Relaxed structures: Ba2CdAs2

Shear strain was applied to Ba2CdAs2 between [001] and [010]. The strain is the decrease of the right angle between them, in hundredths of a radian. Indices refer to the conventional cell of the ordered crystal (Ibam). Only the atoms relaxed in the strained cells.

Ba2CdAs2 (Ibam), +1.5% shear strain between [001] and [010], relaxed in HSE06 (VASP):
{"group": "C2/c", "cell": {"a": 15.003, "b": 7.209, "c": 6.729, "beta": 115.79}, "sites": [["As", "8f", 0.1127, 0.2188, 0.1097], ["Ba", "8f", 0.1399, 0.3168, 0.639], ["Cd", "4e", 0, 0.0015, 0.25]]}

Ba2CdAs2 (Ibam), +1.5% shear strain between [001] and [010], relaxed in PBEsol (GPAW):
{"group": "C2/c", "cell": {"a": 14.939, "b": 7.076, "c": 6.672, "beta": 115.66}, "sites": [["As", "8f", 0.1132, 0.2177, 0.1101], ["Ba", "8f", 0.1399, 0.3133, 0.6386], ["Cd", "4e", 0, 0.0014, 0.25]]}

Ba2CdAs2 (Ibam), +1.5% shear strain between [001] and [010], relaxed in r2SCAN (VASP):
{"group": "C2/c", "cell": {"a": 15.097, "b": 7.157, "c": 6.761, "beta": 115.74}, "sites": [["As", "8f", 0.1131, 0.2176, 0.11], ["Ba", "8f", 0.1402, 0.3138, 0.6392], ["Cd", "4e", 0, 0.0015, 0.25]]}

Ba2CdAs2 (Ibam), +3% shear strain between [001] and [010], relaxed in HSE06 (VASP):
{"group": "C2/c", "cell": {"a": 14.913, "b": 7.209, "c": 6.73, "beta": 115.09}, "sites": [["As", "8f", 0.1128, 0.2187, 0.1067], ["Ba", "8f", 0.1399, 0.3169, 0.638], ["Cd", "4e", 0, 0.003, 0.25]]}

Ba2CdAs2 (Ibam), +3% shear strain between [001] and [010], relaxed in PBEsol (GPAW):
{"group": "C2/c", "cell": {"a": 14.85, "b": 7.076, "c": 6.673, "beta": 114.97}, "sites": [["As", "8f", 0.1133, 0.2176, 0.107], ["Ba", "8f", 0.1399, 0.3133, 0.6374], ["Cd", "4e", 0, 0.0028, 0.25]]}

Ba2CdAs2 (Ibam), +3% shear strain between [001] and [010], relaxed in r2SCAN (VASP):
{"group": "C2/c", "cell": {"a": 15.007, "b": 7.157, "c": 6.762, "beta": 115.05}, "sites": [["As", "8f", 0.1131, 0.2175, 0.1071], ["Ba", "8f", 0.1403, 0.3139, 0.6382], ["Cd", "4e", 0, 0.0031, 0.25]]}

Ba2CdAs2 (Ibam), +4.5% shear strain between [001] and [010], relaxed in HSE06 (VASP):
{"group": "C2/c", "cell": {"a": 14.824, "b": 7.209, "c": 6.731, "beta": 114.4}, "sites": [["As", "8f", 0.1129, 0.2186, 0.1038], ["Ba", "8f", 0.14, 0.317, 0.6372], ["Cd", "4e", 0, 0.0044, 0.25]]}

Ba2CdAs2 (Ibam), +4.5% shear strain between [001] and [010], relaxed in PBEsol (GPAW):
{"group": "C2/c", "cell": {"a": 14.761, "b": 7.076, "c": 6.673, "beta": 114.27}, "sites": [["As", "8f", 0.1134, 0.2174, 0.1039], ["Ba", "8f", 0.14, 0.3135, 0.6361], ["Cd", "4e", 0, 0.0041, 0.25]]}

Ba2CdAs2 (Ibam), +4.5% shear strain between [001] and [010], relaxed in r2SCAN (VASP):
{"group": "C2/c", "cell": {"a": 14.917, "b": 7.157, "c": 6.763, "beta": 114.35}, "sites": [["As", "8f", 0.1132, 0.2174, 0.1042], ["Ba", "8f", 0.1403, 0.314, 0.6373], ["Cd", "4e", 0, 0.0046, 0.25]]}
